Relaxed structures from a DFT study of interstitial H near the interface of amorphous HfO2 on amorphous InGaZnO4

They can include metastable forms and reference structures, such as a clean host or a free molecule. Learned potentials proposed many of the starting structures, and made any amorphous part.

A periodic cell (Ga20HHf40In20O160Zn20, charge +1), relaxed in r2SCAN:
261
Lattice="11 0 0 0 11 0 0 0 26.3517" pbc="T T T"
O 7.877 1.011 0.06
O 6.087 8.343 0.105
In 1.75 9.315 0.213
O 5.219 0.026 0.45
O 4.307 5.718 0.376
Ga 0.881 4.315 0.733
O 3.459 8.251 0.665
In 9.521 2.155 0.883
O 10.377 5.575 0.895
Zn 5.286 1.957 1.03
O 0.273 7.932 1.094
O 7.626 9.745 1.546
O 7.207 5.441 1.728
Zn 7.031 7.551 1.663
In 4.838 9.56 1.846
O 0.77 10.278 1.832
In 1.897 1.029 1.918
In 9.721 9.583 1.859
O 0.804 2.846 1.999
O 1.866 5.376 1.962
Zn 7.305 0.572 2.093
O 3.689 2.132 2.186
In 3.668 6.588 2.233
Ga 9.024 5.505 2.275
O 8.855 7.466 2.301
O 6.678 2.411 2.352
Ga 0.679 6.765 2.479
O 9.299 0.811 2.618
O 9.252 3.642 2.657
O 5.383 7.75 2.795
O 3.207 10.439 2.845
Zn 2.969 3.753 2.889
Zn 6.213 4.191 2.911
O 2.007 7.821 3.141
O 4.52 4.874 3.436
O 5.853 10.864 3.398
O 10.488 5.921 3.65
Ga 1.61 9.605 3.586
Zn 4.231 0.929 3.733
In 0.129 3.834 3.808
Zn 8.163 2.46 3.878
O 10.384 9.296 3.923
O 1.237 0.627 4.092
O 7.702 6.01 4.536
In 9.166 7.617 4.53
In 10.208 0.383 4.603
O 2.025 4.007 4.575
In 5.819 7.215 4.782
Ga 6.85 10.399 4.846
O 3.701 6.823 4.934
O 6.765 3.302 5.014
O 7.332 8.678 4.964
O 8.178 0.709 5.213
O 10.206 2.637 5.206
O 3.746 1.74 5.398
O 2.081 9.44 5.439
In 3.672 4.813 5.552
Ga 7.286 4.828 5.89
In 2.03 0.627 6.099
Zn 5.431 2.18 6.075
Ga 3.016 8.01 6.115
O 5.984 0.101 6.326
O 5.66 5.62 6.316
O 9.942 7.529 6.483
O 10.973 10.749 6.498
O 4.783 8.473 6.695
Zn 0.415 8.807 6.789
Ga 10.641 3.062 6.956
Ga 7.744 0.989 7.088
O 0.092 4.777 7.422
O 8.357 4.898 7.391
O 1.849 7.434 7.396
Ga 4.888 10.144 7.47
O 1.007 1.93 7.613
O 3.303 4.498 7.575
Ga 9.78 6.106 7.59
O 6.474 2.266 7.696
Zn 5.557 6.965 7.74
O 3.152 10.722 7.708
O 9.198 2.173 7.769
O 8.465 10.593 8.05
Zn 1.761 5.613 8.093
In 10.403 0.395 8.447
O 7.203 7.272 8.689
O 0.603 9.54 8.835
In 7.804 3.476 8.927
O 5.758 10.417 9.04
Zn 2.028 2.272 9.174
Ga 4.207 4.528 9.268
O 4.514 6.438 9.263
O 10.267 6.683 9.331
In 7.567 9.196 9.258
Ga 2.385 9.998 9.26
Zn 5.501 1.391 9.442
O 3.938 2.671 9.553
O 6.102 4.475 10.016
O 3.652 8.901 9.997
O 2.4 5.392 10.107
Ga 10.902 8.341 10.076
O 2.157 0.466 10.291
O 7.177 1.961 10.273
O 10.091 0.931 10.412
Ga 3.154 7.139 10.541
O 9.036 3.971 10.577
In 6.332 6.595 10.558
O 9.277 9.041 10.602
Ga 9.637 5.697 10.777
O 1.343 2.75 10.957
O 1.399 7.907 11.075
O 6.493 8.777 11.093
Ga 4.92 9.839 11.109
O 5.068 0.666 11.312
In 8.305 0.647 11.36
Zn 0.648 0.613 11.562
In 3.395 1.832 11.582
Ga 1.706 4.408 11.637
O 8.185 6.431 11.617
Zn 6.746 3.332 11.702
O 0.003 5.218 11.909
O 4.544 6.745 11.881
O 3.497 3.915 12.139
In 9.859 3.229 12.439
In 8.574 8.441 12.546
O 0.288 9.956 12.569
O 4.221 9.41 12.784
O 7.921 2.166 12.886
Ga 4.46 5.226 12.887
Ga 1.055 8.33 12.963
O 8.094 10.503 13.033
O 6.184 4.524 13.149
O 10.772 1.558 13.201
O 2.652 1.011 13.338
O 10.388 7.485 13.354
O 2.009 6.696 13.452
Zn 5.507 8.238 13.477
O 1.179 3.918 13.59
Zn 7.759 5.786 13.7
O 7.208 7.615 13.835
Zn 10.249 10.717 13.942
O 9.383 4.601 13.982
Hf 0.219 5.724 14.12
Zn 3.279 10.316 14.161
Hf 1.426 2.122 14.457
Hf 7.423 0.978 14.625
O 4.251 5.514 14.717
O 1.845 8.858 14.746
O 5.655 2.263 15.065
Hf 2.981 7.131 15.269
O 4.701 8.212 15.316
Hf 5.669 4.24 15.391
O 8.967 10.89 15.4
O 0.669 0.322 15.527
O 8.431 2.367 15.717
O 7.337 5.215 15.679
O 6.087 10.843 15.725
O 2.877 2.615 15.844
O 1.642 5.651 15.837
O 0.095 2.806 15.928
O 10.192 6.027 15.905
O 3.36 10.722 16.074
Hf 9.181 4.28 16.189
Hf 4.518 1.272 16.516
Hf 10.004 1.17 16.573
Hf 1.299 9.738 16.705
Hf 5.809 9.058 16.764
O 7.495 8.088 16.907
O 2.389 7.854 17.143
O 10.79 8.273 17.126
O 5.379 4.284 17.333
Hf 0.587 6.423 17.434
Hf 1.753 3.362 17.462
O 10.875 4.352 17.649
O 10.446 10.614 17.836
O 5.07 7.413 17.913
O 5.83 1.474 18.045
O 8.3 4.629 17.962
Hf 6.712 6.105 18.129
Hf 9.018 8.784 18.107
O 9.316 2.007 18.297
O 3.455 2.292 18.268
O 2.221 10.263 18.36
O 5.081 9.924 18.536
O 1.013 1.987 18.642
O 2.109 5.147 18.558
O 7.935 10.427 18.572
Hf 3.526 8.502 19.011
Hf 5.196 3.227 19.15
O 8.099 7.193 19.163
Hf 9.809 3.807 19.297
O 10.588 6.121 19.323
Hf 9.614 0.456 19.634
Hf 6.277 0.249 19.748
Hf 2.538 0.859 19.664
O 5.816 5.299 19.692
O 1.646 7.773 19.697
O 9.948 8.905 19.966
O 6.819 2.509 20.164
O 4.537 1.282 20.382
Hf 1.383 5.757 20.36
O 8.612 4.8 20.545
O 0.466 0.197 20.599
O 2.977 9.935 20.613
O 0.418 4.034 20.727
O 4.242 7.596 20.674
O 9.643 2.236 20.771
O 4.13 3.842 20.797
O 8.074 0.172 20.941
Hf 9.22 6.718 20.861
Hf 0.76 9.165 20.993
O 2.249 1.99 21.384
O 5.954 9.907 21.461
Hf 4.658 5.718 21.595
Hf 7.538 3.521 21.73
O 0.111 7.036 21.743
Hf 0.356 2.239 21.864
O 7.868 7.815 21.856
O 2.509 5.966 22.024
Hf 4.152 9.221 22.249
Hf 4.109 2.323 22.307
O 6.503 5.195 22.271
Hf 7.873 9.771 22.401
O 2.021 8.739 22.59
O 10.057 9.547 22.557
O 4.001 0.217 22.841
O 6.146 2.417 22.878
O 8.957 5.637 22.887
O 5.02 7.335 23.14
O 4.135 4.301 23.23
O 8.702 2.884 23.27
O 0.604 0.816 23.448
Hf 1.384 7.03 23.351
O 0.398 3.393 23.52
Hf 7.261 6.688 23.547
O 8.511 0.091 24.019
O 7.243 8.722 24.123
O 3.287 2.122 24.306
Hf 9.703 4.392 24.348
Hf 10.399 10.412 24.364
O 6.128 0.262 24.536
O 3.956 9.245 24.516
Hf 7.303 1.962 24.579
O 0.085 6.028 24.618
O 2.816 6.393 24.788
Hf 4.136 0.224 24.863
O 5.9 5.765 24.89
O 0.593 8.619 24.875
Hf 1.21 2.056 24.999
Hf 4.12 4.213 25.187
O 8.464 6.313 25.298
Hf 4.661 7.417 25.34
O 8.258 3.562 25.639
H 2.4 6.181 25.634
O 5.594 2.925 25.714
Hf 7.27 10.004 25.794
O 10.798 0.797 25.913
O 10.762 3.325 25.933
Hf 10.139 7.264 25.901
O 9.302 9.239 25.921
O 2.273 3.732 25.971
O 2.395 0.386 26.107
Zn 7.038 4.95 26.24

A periodic cell (Ga20HHf40In20O160Zn20, net moment 1 μB), relaxed in r2SCAN:
261
Lattice="11 0 0 0 11 0 0 0 26.3517" pbc="T T T"
O 7.834 1.012 0.03
O 6.034 8.354 0.109
In 1.74 9.322 0.229
O 5.175 0.062 0.43
O 4.214 5.641 0.496
H 3.249 5.605 0.612
Ga 0.892 4.364 0.716
O 3.422 8.226 0.731
In 9.448 2.199 0.852
O 10.397 5.637 0.924
Zn 5.261 2.011 0.99
O 0.201 8.015 1.087
O 7.608 9.768 1.528
Zn 7.005 7.566 1.647
O 7.179 5.462 1.716
In 4.828 9.582 1.819
In 9.7 9.625 1.848
O 0.751 10.337 1.813
In 1.895 1.067 1.917
O 1.917 5.496 1.88
O 0.905 2.953 2.039
Zn 7.275 0.599 2.07
O 3.698 2.145 2.186
O 6.689 2.462 2.281
Ga 8.991 5.54 2.295
O 8.823 7.494 2.317
Ga 0.61 6.782 2.403
O 9.272 0.856 2.597
O 9.254 3.672 2.635
In 3.593 6.736 2.621
O 3.185 10.438 2.844
Zn 2.934 3.764 2.881
Zn 6.18 4.213 2.911
O 5.403 7.813 2.852
O 1.859 7.86 3.21
O 4.489 4.882 3.448
O 5.845 10.901 3.38
O 10.472 5.949 3.64
Ga 1.541 9.669 3.603
Zn 4.207 0.934 3.735
Zn 8.141 2.493 3.842
In 0.113 3.878 3.829
O 10.378 9.363 3.914
O 1.221 0.665 4.087
O 7.721 6.056 4.545
In 9.196 7.66 4.536
In 10.188 0.44 4.611
O 2.012 4.127 4.563
In 5.886 7.297 4.845
Ga 6.849 10.457 4.831
O 3.716 6.861 4.899
O 6.743 3.349 4.974
O 7.386 8.754 4.991
O 8.16 0.776 5.205
O 10.206 2.668 5.218
O 3.719 1.78 5.385
O 2.078 9.481 5.445
In 3.706 4.802 5.563
Ga 7.29 4.853 5.879
In 2.02 0.66 6.111
Zn 5.411 2.218 6.067
Ga 3.013 8.045 6.1
O 5.965 0.138 6.312
O 5.668 5.668 6.313
O 9.954 7.561 6.494
O 10.966 10.782 6.502
O 4.79 8.489 6.678
Zn 0.42 8.841 6.805
Ga 10.635 3.093 6.971
Ga 7.738 1.027 7.089
O 0.093 4.807 7.431
O 8.355 4.922 7.386
O 1.867 7.456 7.389
Ga 4.888 10.168 7.46
O 1 1.958 7.629
O 3.315 4.526 7.588
Ga 9.776 6.133 7.596
O 6.463 2.301 7.686
O 3.151 10.739 7.713
O 9.192 2.202 7.78
Zn 5.55 6.985 7.763
O 8.457 10.622 8.044
Zn 1.768 5.634 8.085
In 10.393 0.422 8.457
O 7.206 7.289 8.697
O 0.602 9.556 8.844
In 7.791 3.507 8.927
O 5.752 10.429 9.037
Zn 2.019 2.289 9.191
Ga 4.203 4.543 9.287
O 4.513 6.46 9.283
O 10.268 6.697 9.342
In 7.57 9.216 9.259
Ga 2.388 10.013 9.262
Zn 5.494 1.403 9.436
O 3.932 2.68 9.566
O 6.091 4.494 10.036
O 3.647 8.914 10.011
O 2.407 5.399 10.124
Ga 10.903 8.354 10.085
O 2.156 0.475 10.306
O 7.165 1.983 10.267
O 10.076 0.947 10.432
O 9.031 3.983 10.583
In 6.338 6.611 10.568
Ga 3.154 7.151 10.557
O 9.276 9.052 10.615
Ga 9.642 5.705 10.785
O 1.334 2.756 10.976
O 1.397 7.909 11.089
O 6.493 8.786 11.102
Ga 4.92 9.848 11.113
In 8.267 0.634 11.346
O 5.079 0.673 11.321
Zn 0.637 0.609 11.565
In 3.398 1.832 11.588
Ga 1.708 4.414 11.65
O 8.189 6.435 11.634
Zn 6.742 3.333 11.707
O 0.003 5.22 11.921
O 4.548 6.754 11.904
O 3.499 3.913 12.153
In 9.854 3.213 12.424
In 8.573 8.441 12.556
O 0.293 9.953 12.58
O 4.224 9.413 12.789
O 7.912 2.156 12.887
Ga 4.466 5.224 12.891
Ga 1.051 8.322 12.973
O 8.098 10.502 13.045
O 10.769 1.555 13.216
O 6.191 4.523 13.162
O 2.653 1.008 13.344
O 10.386 7.482 13.378
O 2.008 6.684 13.46
Zn 5.504 8.228 13.473
O 1.184 3.915 13.602
Zn 7.77 5.787 13.709
O 7.208 7.615 13.852
Zn 10.235 10.715 13.937
O 9.384 4.583 13.988
Hf 0.216 5.712 14.128
Zn 3.272 10.308 14.158
Hf 1.421 2.116 14.456
Hf 7.424 0.963 14.623
O 4.253 5.5 14.726
O 1.844 8.843 14.754
O 5.655 2.247 15.06
Hf 2.982 7.113 15.273
O 4.701 8.197 15.319
Hf 5.678 4.226 15.384
O 8.965 10.874 15.409
O 0.67 0.308 15.533
O 8.432 2.351 15.722
O 7.343 5.204 15.692
O 6.088 10.819 15.719
O 2.876 2.606 15.844
O 1.642 5.634 15.843
O 0.093 2.791 15.935
O 10.193 6.005 15.918
O 3.356 10.711 16.067
Hf 9.187 4.257 16.195
Hf 4.514 1.254 16.505
Hf 10.007 1.148 16.578
Hf 1.295 9.718 16.701
Hf 5.825 9.031 16.76
O 7.501 8.034 16.927
O 2.392 7.834 17.145
O 10.795 8.248 17.134
O 5.378 4.269 17.324
Hf 0.592 6.398 17.449
Hf 1.756 3.342 17.466
O 10.874 4.326 17.66
O 10.458 10.587 17.836
O 5.075 7.39 17.905
O 5.839 1.449 18.027
O 8.301 4.603 17.972
Hf 6.741 6.099 18.12
Hf 9.029 8.741 18.132
O 9.321 1.976 18.306
O 3.46 2.262 18.256
O 2.238 10.236 18.347
O 5.09 9.9 18.522
O 1.017 1.95 18.633
O 2.103 5.128 18.56
O 7.942 10.386 18.562
Hf 3.529 8.48 18.996
Hf 5.212 3.203 19.119
O 8.105 7.167 19.191
Hf 9.808 3.782 19.308
O 10.575 6.104 19.328
Hf 9.641 0.419 19.637
Hf 6.292 0.226 19.732
Hf 2.535 0.823 19.651
O 5.839 5.282 19.689
O 1.652 7.75 19.691
O 9.959 8.88 19.984
O 6.829 2.489 20.147
O 4.54 1.244 20.361
Hf 1.371 5.742 20.375
O 0.484 0.152 20.606
O 8.629 4.779 20.569
O 2.973 9.904 20.611
O 4.139 3.814 20.74
O 0.419 4.006 20.727
O 4.26 7.587 20.656
O 9.665 2.196 20.771
O 8.085 0.151 20.921
Hf 9.243 6.701 20.911
Hf 0.781 9.103 21.033
O 2.249 1.972 21.359
O 5.96 9.905 21.444
Hf 4.668 5.699 21.538
Hf 7.509 3.521 21.72
O 0.149 7.002 21.761
Hf 0.363 2.211 21.863
O 7.862 7.803 21.867
O 2.545 5.924 21.983
Hf 4.16 9.201 22.238
Hf 4.11 2.289 22.256
O 6.487 5.185 22.294
Hf 7.876 9.764 22.392
O 2.066 8.667 22.602
O 10.052 9.535 22.565
O 3.986 0.199 22.829
O 6.134 2.384 22.844
O 8.933 5.657 22.901
O 4.141 4.261 23.131
O 5.073 7.362 23.114
O 8.671 2.899 23.257
O 0.612 0.805 23.451
O 0.372 3.381 23.517
Hf 1.514 6.944 23.451
Hf 7.205 6.708 23.565
O 8.5 0.107 23.987
O 7.242 8.734 24.118
O 3.273 2.144 24.267
Hf 9.692 4.398 24.329
Hf 10.383 10.413 24.363
O 6.103 0.255 24.516
O 3.928 9.251 24.533
Hf 7.275 1.957 24.558
O 0.064 6.02 24.607
O 2.933 6.314 24.716
Hf 4.11 0.243 24.851
O 0.597 8.627 24.878
Hf 1.183 2.062 25.011
O 5.817 5.777 24.959
Hf 4.051 4.223 25.06
O 8.433 6.327 25.31
Hf 4.528 7.421 25.325
O 8.255 3.555 25.635
O 5.568 2.963 25.656
Hf 7.236 9.998 25.783
O 10.746 0.835 25.896
Hf 10.128 7.285 25.87
O 9.275 9.253 25.889
O 10.755 3.362 25.954
O 2.273 3.71 25.97
O 2.363 0.41 26.084
Zn 7.03 4.936 26.231

A periodic cell (Ga20HHf40In20O160Zn20, charge -1), relaxed in r2SCAN:
261
Lattice="11 0 0 0 11 0 0 0 26.3517" pbc="T T T"
O 7.89 1.052 0.025
O 6.056 8.454 0.07
In 1.703 9.389 0.202
O 4.318 5.929 0.394
O 5.148 0.188 0.488
Ga 0.887 4.338 0.699
O 3.42 8.38 0.666
In 9.551 2.152 0.89
O 10.392 5.631 0.946
Zn 5.138 2.117 1.005
H 4.791 3.824 1.129
O 0.226 7.992 1.103
O 7.623 9.786 1.526
Zn 7.009 7.646 1.619
O 7.209 5.55 1.663
In 4.811 9.646 1.82
In 9.703 9.603 1.883
O 0.746 10.305 1.857
In 1.852 1.049 1.986
O 0.689 2.835 1.95
O 1.86 5.35 1.98
Zn 7.253 0.615 2.058
In 3.587 6.704 2.202
Zn 5.916 4.245 2.329
Ga 8.974 5.541 2.34
O 3.588 2.1 2.357
O 6.623 2.409 2.411
Ga 0.615 6.743 2.432
O 8.812 7.508 2.367
O 9.283 0.804 2.598
O 9.206 3.676 2.661
O 5.347 7.806 2.755
Zn 3.04 3.836 2.899
O 3.176 10.406 2.918
O 1.934 7.799 3.151
O 5.841 10.854 3.421
O 4.571 5.013 3.505
Ga 1.564 9.589 3.613
O 10.471 5.929 3.673
Zn 4.212 0.896 3.804
Zn 7.997 2.608 3.817
In 0.123 3.84 3.781
O 10.371 9.313 3.957
O 1.194 0.633 4.128
O 7.74 5.939 4.526
In 10.157 0.431 4.596
O 2.025 4.018 4.569
In 5.797 7.057 4.647
In 9.135 7.633 4.556
Ga 6.81 10.335 4.869
O 3.671 6.86 5.004
O 7.246 8.593 4.99
O 8.161 0.607 5.249
O 10.228 2.657 5.214
O 6.868 3.148 5.283
O 3.715 1.713 5.476
O 2.021 9.428 5.483
In 3.647 4.839 5.568
Ga 7.29 4.795 5.903
In 1.982 0.63 6.121
Zn 5.39 2.159 6.152
Ga 3.003 8.039 6.189
O 5.664 5.607 6.313
O 5.962 0.074 6.359
O 9.912 7.55 6.511
O 10.932 10.776 6.519
O 4.726 8.498 6.805
Zn 0.385 8.832 6.782
Ga 10.622 3.082 6.958
Ga 7.714 0.995 7.07
O 0.07 4.793 7.45
O 8.331 4.924 7.436
O 1.813 7.458 7.46
Ga 4.854 10.168 7.523
O 0.975 1.949 7.646
O 3.28 4.506 7.591
Ga 9.754 6.122 7.612
Zn 5.57 6.979 7.709
O 3.115 10.754 7.746
O 6.424 2.203 7.8
O 9.167 2.191 7.761
Zn 1.741 5.627 8.104
O 8.427 10.633 8.111
In 10.372 0.423 8.455
O 7.2 7.281 8.697
In 7.786 3.466 8.936
O 0.571 9.569 8.863
O 5.72 10.411 9.107
Zn 2.013 2.288 9.189
Ga 4.2 4.54 9.27
O 4.514 6.448 9.255
In 7.547 9.202 9.273
Ga 2.354 10.007 9.279
O 10.247 6.699 9.35
Zn 5.501 1.403 9.482
O 3.917 2.689 9.581
O 6.089 4.477 10.022
O 3.623 8.91 10.013
O 2.4 5.401 10.123
Ga 10.884 8.355 10.088
O 2.151 0.476 10.32
O 7.18 1.974 10.327
O 10.089 0.954 10.43
Ga 3.15 7.146 10.534
O 9.032 3.974 10.584
In 6.323 6.593 10.55
O 9.258 9.054 10.623
Ga 9.625 5.699 10.786
O 1.32 2.77 10.969
O 1.382 7.906 11.079
O 6.481 8.766 11.111
Ga 4.917 9.854 11.095
O 5.06 0.683 11.347
In 8.312 0.64 11.378
Zn 0.642 0.604 11.575
In 3.382 1.844 11.593
Ga 1.699 4.425 11.649
O 8.171 6.43 11.627
Zn 6.754 3.325 11.729
O 10.997 5.232 11.913
O 4.537 6.745 11.881
O 3.478 3.917 12.171
In 9.879 3.222 12.43
In 8.559 8.438 12.559
O 0.268 9.942 12.568
O 4.217 9.412 12.773
O 7.939 2.16 12.91
Ga 4.458 5.229 12.889
Ga 1.046 8.317 12.963
O 8.06 10.492 13.04
O 6.179 4.523 13.146
O 10.768 1.543 13.203
O 2.636 1.002 13.336
O 2.001 6.68 13.445
O 10.375 7.483 13.37
Zn 5.5 8.239 13.466
O 1.152 3.909 13.59
Zn 7.758 5.778 13.708
O 7.196 7.606 13.849
O 9.38 4.589 13.978
Zn 10.266 10.705 13.962
Hf 0.207 5.718 14.13
Zn 3.278 10.307 14.153
Hf 1.42 2.115 14.462
Hf 7.421 0.965 14.627
O 4.252 5.513 14.719
O 1.84 8.848 14.732
O 5.651 2.254 15.051
Hf 2.977 7.125 15.265
O 4.693 8.21 15.307
Hf 5.664 4.23 15.394
O 8.969 10.876 15.397
O 0.669 0.312 15.517
O 8.424 2.349 15.729
O 7.338 5.192 15.67
O 6.079 10.822 15.707
O 2.874 2.622 15.83
O 1.633 5.643 15.825
O 0.081 2.795 15.919
O 10.183 6.011 15.911
O 3.345 10.724 16.055
Hf 9.182 4.258 16.194
Hf 4.513 1.263 16.503
Hf 10.005 1.156 16.577
Hf 1.299 9.726 16.709
Hf 5.824 9.034 16.76
O 7.506 8.057 16.905
O 2.391 7.843 17.128
O 10.795 8.255 17.116
O 5.368 4.265 17.325
Hf 0.589 6.407 17.445
Hf 1.755 3.351 17.464
O 10.873 4.331 17.647
O 10.472 10.594 17.817
O 5.08 7.391 17.895
O 5.83 1.455 18.009
O 8.297 4.609 17.958
Hf 6.733 6.095 18.143
Hf 9.028 8.752 18.119
O 3.456 2.28 18.246
O 9.325 1.981 18.296
O 2.244 10.246 18.341
O 2.104 5.139 18.543
O 5.097 9.905 18.513
O 7.951 10.402 18.545
O 1.017 1.952 18.611
Hf 3.541 8.484 19.012
Hf 5.199 3.203 19.141
O 8.108 7.176 19.174
Hf 9.814 3.785 19.305
O 10.576 6.118 19.307
Hf 9.655 0.42 19.631
Hf 6.299 0.245 19.735
Hf 2.554 0.833 19.656
O 5.838 5.274 19.69
O 1.654 7.763 19.672
O 9.964 8.911 19.958
O 6.848 2.492 20.099
O 4.549 1.273 20.339
Hf 1.378 5.76 20.368
O 0.5 0.16 20.591
O 8.633 4.782 20.553
O 4.254 7.571 20.648
O 2.998 9.922 20.602
O 0.426 4.019 20.696
O 9.681 2.2 20.755
O 4.156 3.832 20.79
O 8.1 0.17 20.908
Hf 9.251 6.701 20.903
Hf 0.778 9.115 21.029
O 2.26 1.988 21.339
O 5.977 9.915 21.418
Hf 4.655 5.711 21.601
Hf 7.497 3.516 21.704
O 0.157 7.011 21.73
O 7.869 7.823 21.821
Hf 0.377 2.22 21.853
O 2.539 5.914 21.979
Hf 4.102 2.332 22.314
O 6.501 5.19 22.278
Hf 4.17 9.248 22.26
Hf 7.892 9.775 22.376
O 10.081 9.527 22.532
O 2.073 8.681 22.581
O 4.061 0.231 22.816
O 6.142 2.355 22.766
O 8.959 5.691 22.876
O 5.101 7.405 23.089
O 8.654 2.916 23.24
O 4.15 4.278 23.249
O 0.587 0.813 23.426
O 0.369 3.391 23.488
Hf 7.23 6.735 23.53
Hf 1.518 6.96 23.451
O 8.527 0.079 23.977
O 7.293 8.74 24.097
O 3.145 2.06 24.198
Hf 9.69 4.394 24.306
Hf 10.392 10.412 24.343
O 6.139 0.225 24.533
O 3.921 9.322 24.504
Hf 7.218 2.007 24.578
O 0.087 6.009 24.608
O 2.959 6.378 24.653
Hf 4.136 0.303 24.868
O 5.873 5.817 24.888
O 0.609 8.62 24.862
Hf 1.201 2.059 24.994
Hf 4.094 4.385 25.229
O 8.47 6.385 25.28
Hf 4.559 7.48 25.32
O 5.5 2.815 25.43
O 8.215 3.618 25.597
Hf 7.309 10.023 25.762
O 10.788 0.791 25.894
O 10.733 3.364 25.908
Hf 10.172 7.281 25.873
O 9.315 9.249 25.902
O 2.284 3.713 25.97
O 2.378 0.438 26.122
Zn 7.122 5.094 26.169
